Relaxed surfaces of SrTe6Ba2Na6 (P-3m1)

Miller indices refer to the conventional cell with roughly a = 5.0 Å, c = 24.4 Å. A slab's termination, or an adsorbate's site, needn't be the most stable one. Unless it was free, the lattice is the bulk crystal's, which may come from another functional.

A (01-13) slab (6 Ba, 18 Na, 3 Sr and 18 Te atoms), relaxed in r2SCAN+rVV10 with the first 17 atoms held:
45
Lattice="5.0006 0 0 -2.5003 27.6365 0 0 0 27.1203" pbc="T T F"
Na 2.5 6.797 11.576
Na 2.5 18.804 11.722
Na 0 14.386 12.44
Te 0 20.457 12.478
Ba 2.5 22.905 12.809
Te 0 25.358 13.138
Na 2.5 9.964 13.16
Te 2.5 16.029 13.2
Sr 0 0 13.56
Te 0 11.608 13.92
Te 2.5 2.279 13.982
Na 0 17.673 13.96
Ba 0 4.732 14.311
Te 2.5 7.18 14.643
Na 2.5 13.251 14.68
Na 0 8.832 15.398
Na 0 20.84 15.545
Na 0 16.839 8.02
Na 2.5 12.331 8.639
Te 2.5 18.505 8.631
Ba 0 20.946 9.085
Te 0 13.979 9.291
Na 0 7.891 9.355
Te 2.5 23.433 9.358
Sr 0 25.678 9.913
Te 2.5 9.533 10.01
Na 2.5 15.637 10.121
Te 0 0.304 10.184
Ba 2.5 2.709 10.564
Te 0 5.127 10.779
Na 0 11.192 10.839
Na 2.5 16.444 16.281
Te 2.5 22.51 16.341
Ba 0 24.927 16.556
Te 2.5 27.332 16.936
Na 0 11.999 16.999
Te 0 18.103 17.11
Sr 2.5 1.959 17.208
Te 0 4.203 17.762
Te 2.5 13.658 17.829
Na 2.5 19.746 17.766
Ba 2.5 6.69 18.036
Te 0 9.131 18.489
Na 0 15.305 18.481
Na 2.5 10.798 19.101

A (0001) slab (2 Ba, 6 Na, 1 Sr and 6 Te atoms), relaxed in r2SCAN+rVV10:
15
Lattice="5.0006 0 0 -2.5003 4.3307 0 0 0 38.137" pbc="T T F"
Na 0 2.887 8.015
Te 2.5 1.444 8.965
Na 0 0 10.1
Na 2.5 1.444 12.126
Te 0 0 13.242
Ba 0 2.887 15.245
Te 2.5 1.444 17.256
Sr 0 0 19.068
Te 0 2.887 20.881
Ba 2.5 1.444 22.892
Te 0 0 24.895
Na 0 2.887 26.011
Na 0 0 28.036
Te 0 2.887 29.172
Na 2.5 1.444 30.122

A (01-12) slab (12 Ba, 36 Na, 6 Sr and 36 Te atoms), relaxed in r2SCAN+rVV10:
90
Lattice="10.0013 0 0 0 25.8844 0 0 0 28.0431" pbc="T T F"
Sr 0 0.539 8.513
Te 2.448 2.363 8.799
Te 7.552 2.361 8.808
Na 2.508 9.952 8.848
Na 7.493 9.957 8.832
Na 0 14.44 8.843
Na 5.001 14.449 8.845
Na 2.489 18.908 8.975
Na 7.514 18.91 8.975
Ba 5.001 4.554 9.362
Ba 10 4.707 9.443
Te 0 11.482 9.724
Te 5.001 11.494 9.732
Te 7.471 7.037 9.848
Te 2.496 15.935 9.787
Te 7.506 15.937 9.783
Te 2.529 7.033 9.88
Te 5 20.382 9.897
Te 0.002 20.466 9.865
Ba 2.575 22.672 10.83
Ba 7.428 22.671 10.825
Na 9.993 8.55 10.853
Na 5.008 8.55 10.87
Na 2.498 12.962 10.856
Na 7.503 12.963 10.852
Na 0.001 17.415 10.923
Na 5.001 17.392 10.932
Te 10 25.026 11.354
Te 5.004 25.039 11.45
Sr 2.567 1.444 12.018
Sr 7.435 1.446 12.016
Te 0.01 3.66 12.732
Te 4.993 3.695 12.713
Na 0.004 11.449 12.881
Na 4.996 11.45 12.885
Na 2.499 15.853 12.944
Na 7.503 15.857 12.94
Na 5.001 20.234 13.037
Na 0 20.251 13.002
Ba 2.496 6.094 13.254
Ba 7.506 6.086 13.258
Te 0.007 8.486 13.952
Te 4.994 8.484 13.963
Te 2.499 12.909 13.992
Te 7.502 12.918 13.981
Te 0.001 17.323 14.051
Te 5 17.313 14.063
Te 2.494 21.746 14.091
Te 7.508 21.747 14.08
Ba 0.004 24.138 14.789
Ba 4.996 24.145 14.785
Na 2.5 9.981 15.041
Na 7.501 9.998 15.006
Na 0.001 14.379 15.099
Na 4.999 14.374 15.103
Na 2.497 18.783 15.163
Na 7.505 18.782 15.159
Te 2.49 0.687 15.311
Te 7.509 0.652 15.33
Sr 5.067 2.902 16.027
Sr 9.935 2.903 16.025
Te 7.497 5.193 16.593
Te 2.502 5.205 16.689
Na 2.5 12.817 17.12
Na 7.501 12.84 17.111
Ba 5.073 7.561 17.218
Ba 9.927 7.56 17.213
Na 0.002 17.27 17.187
Na 4.998 17.269 17.191
Na 2.508 21.682 17.19
Na 7.493 21.681 17.173
Te 7.502 9.849 18.146
Te 2.498 9.765 18.178
Te 5.031 23.195 18.195
Te 9.972 23.199 18.163
Te 0.005 14.297 18.256
Te 4.995 14.295 18.26
Te 2.5 18.75 18.319
Te 7.501 18.738 18.312
Ba 2.502 25.525 18.6
Ba 7.501 25.677 18.681
Na 0.012 11.324 19.069
Na 4.987 11.322 19.068
Te 0.053 1.985 19.244
Te 4.95 1.987 19.235
Na 2.5 15.791 19.2
Na 7.501 15.783 19.198
Na 5.008 20.275 19.211
Na 9.993 20.279 19.195
Sr 2.5 3.808 19.53

A (01-12) slab (12 Ba, 36 Na, 6 Sr and 36 Te atoms), relaxed in r2SCAN+rVV10 with the first 36 atoms held:
90
Lattice="10.0013 0 0 0 25.8844 0 0 0 28.0431" pbc="T T F"
Te 0 3.641 11.981
Te 5.001 3.641 11.981
Na 2.5 15.843 12.244
Na 7.501 15.843 12.244
Na 0 20.318 12.186
Na 5.001 20.318 12.186
Na 0 11.363 12.303
Na 5.001 11.363 12.303
Ba 2.5 6.018 12.669
Ba 7.501 6.018 12.669
Te 0 17.355 13.239
Te 5.001 17.355 13.239
Te 2.5 21.842 13.177
Te 7.501 21.842 13.177
Te 2.5 12.876 13.297
Te 7.501 12.876 13.297
Te 0 8.39 13.358
Te 5.001 8.39 13.358
Ba 0 24.214 13.867
Ba 5.001 24.214 13.867
Na 2.5 18.869 14.233
Na 7.501 18.869 14.233
Na 2.5 9.913 14.349
Na 7.501 9.913 14.349
Na 0 14.389 14.292
Na 5.001 14.389 14.292
Te 2.5 0.707 14.555
Te 7.501 0.707 14.555
Sr 0 2.898 15.308
Sr 5.001 2.898 15.308
Te 2.5 5.09 16.062
Te 7.501 5.09 16.062
Na 0 17.292 16.325
Na 5.001 17.292 16.325
Na 2.5 21.768 16.267
Na 7.501 21.768 16.267
Te 2.503 2.498 8.023
Na 7.496 9.881 8.171
Na 2.501 9.981 8.211
Na 5.006 14.389 8.161
Na 9.994 14.387 8.166
Na 2.5 18.893 8.202
Na 7.501 18.904 8.213
Ba 0.208 4.705 8.736
Ba 4.79 4.712 8.737
Te 5.02 11.42 9.102
Te 9.979 11.416 9.11
Te 2.5 15.888 9.063
Te 7.501 15.903 9.066
Te 0.012 20.438 9.079
Te 4.989 20.438 9.079
Te 7.502 6.868 9.167
Te 2.495 7.097 9.3
Ba 2.501 22.804 9.861
Ba 7.501 22.752 9.874
Na 0.004 17.419 10.137
Na 4.997 17.418 10.136
Na 2.501 12.935 10.195
Na 7.498 12.943 10.194
Na 5.062 8.525 10.289
Na 9.935 8.522 10.264
Te 5.062 25.147 10.551
Te 9.941 25.145 10.552
Sr 2.5 1.409 11.09
Sr 7.502 1.337 11.429
Na 2.495 12.858 16.401
Na 7.506 12.858 16.401
Ba -0.001 7.62 16.659
Ba 5 7.539 16.958
Te 9.999 23.225 17.306
Te 5.005 23.271 17.307
Te 2.46 9.889 17.443
Te 7.541 9.889 17.445
Te 2.504 18.829 17.4
Te 7.498 18.827 17.401
Te 0 14.382 17.47
Te 5 14.356 17.472
Ba 2.444 25.55 17.812
Ba 7.56 25.541 17.84
Na -0.001 20.288 18.323
Na 5.002 20.326 18.306
Na 0 11.428 18.401
Na 5 11.364 18.395
Na 2.507 15.882 18.378
Na 7.495 15.881 18.379
Te 5.006 1.789 18.491
Te 9.998 2.16 18.663
Sr 2.792 4.021 19.083
Sr 7.21 4.027 19.085
Te 4.997 6.058 20.025

A (11-20) slab (10 Ba, 30 Na, 5 Sr and 30 Te atoms), relaxed in r2SCAN+rVV10:
75
Lattice="8.6613 0 0 0 24.3923 0 0 0 25.8013" pbc="T T F"
Te 2.809 10.061 7.745
Te 5.852 14.331 7.745
Te 8.367 5.804 7.845
Na 5.64 11.26 7.835
Na 3.022 13.132 7.835
Te 0.294 18.589 7.845
Na 2.554 6.99 7.887
Na 8.627 8.882 7.851
Na 0.035 15.51 7.851
Na 6.107 17.403 7.887
Te 2.751 1.771 8.096
Ba 5.598 3.756 8.122
Ba 3.064 20.637 8.122
Te 5.91 22.621 8.096
Sr 0 0 8.44
Te 4.192 5.917 10.323
Na 4.229 9.078 10.298
Te 7.153 10.122 10.289
Na 1.433 11.128 10.296
Na 7.228 13.264 10.296
Te 1.508 14.271 10.289
Na 4.432 15.314 10.298
Te 4.469 18.476 10.323
Ba 1.314 3.927 10.355
Na 7.126 6.986 10.354
Na 1.535 17.406 10.354
Ba 7.347 20.465 10.355
Sr 4.331 0 10.461
Te 7.123 1.909 10.538
Te 1.539 22.483 10.538
Sr 0 0 12.901
Te 2.798 1.885 12.901
Ba 5.603 3.97 12.901
Te 8.516 5.929 12.901
Na 2.751 7.006 12.901
Na 8.57 9.066 12.901
Te 2.835 10.103 12.901
Na 5.754 11.168 12.901
Na 2.908 13.224 12.901
Te 5.826 14.289 12.901
Na 0.091 15.326 12.901
Na 5.91 17.386 12.901
Te 0.146 18.463 12.901
Ba 3.058 20.422 12.901
Te 5.863 22.507 12.901
Sr 4.331 0 15.34
Te 7.123 1.909 15.263
Te 1.539 22.483 15.263
Ba 1.314 3.927 15.447
Na 7.126 6.986 15.447
Na 1.535 17.406 15.447
Ba 7.347 20.465 15.447
Te 4.192 5.917 15.478
Na 4.229 9.078 15.504
Te 7.153 10.122 15.512
Na 1.433 11.128 15.505
Na 7.228 13.264 15.505
Te 1.508 14.271 15.512
Na 4.432 15.314 15.504
Te 4.469 18.476 15.478
Sr 0 0 17.361
Te 2.751 1.771 17.705
Ba 5.598 3.756 17.68
Ba 3.064 20.637 17.68
Te 5.91 22.621 17.705
Na 2.554 6.99 17.914
Na 8.627 8.882 17.95
Na 0.035 15.51 17.95
Na 6.107 17.403 17.914
Te 8.367 5.804 17.956
Na 5.64 11.26 17.967
Na 3.022 13.132 17.967
Te 0.294 18.589 17.956
Te 2.809 10.061 18.057
Te 5.852 14.331 18.057

A (01-11) slab (6 Ba, 18 Na, 3 Sr and 18 Te atoms), relaxed in r2SCAN+rVV10:
45
Lattice="5.0006 0 0 -2.5003 24.7738 0 0 0 30.6471" pbc="T T F"
Te 2.5 1.995 8.459
Ba 0 4.152 8.966
Na 2.5 9.578 9.397
Te 2.5 6.551 10.003
Na 0 14.031 10.052
Te 0 10.983 10.518
Na 2.5 18.415 10.824
Na 0 7.897 11.154
Te 2.5 15.362 11.238
Sr 2.5 1.207 11.405
Na 2.5 12.268 11.835
Te 0 19.758 12.03
Te 0 3.013 12.405
Na 0 16.61 12.586
Ba 2.5 5.307 13.202
Ba 2.5 21.791 13.281
Na 0 10.517 13.609
Te 0 24.151 14.173
Te 0 7.448 14.306
Na 2.5 14.801 14.344
Te 2.5 11.762 14.955
Na 0 19.028 15.067
Sr 0 1.514 15.324
Na 2.5 8.774 15.58
Te 0 16.04 15.692
Na 0 13.001 16.303
Te 2.5 20.354 16.341
Te 2.5 3.651 16.474
Na 2.5 17.284 17.038
Ba 0 6.011 17.366
Ba 0 22.495 17.445
Na 2.5 11.192 18.061
Te 0 0.015 18.242
Te 2.5 8.044 18.617
Na 0 15.534 18.813
Sr 2.5 1.821 19.243
Te 0 12.44 19.409
Na 2.5 19.905 19.493
Na 0 9.387 19.823
Te 2.5 16.819 20.13
Na 2.5 13.771 20.595
Te 0 21.251 20.644
Na 0 18.224 21.25
Ba 2.5 23.65 21.681
Te 2.5 1.033 22.189
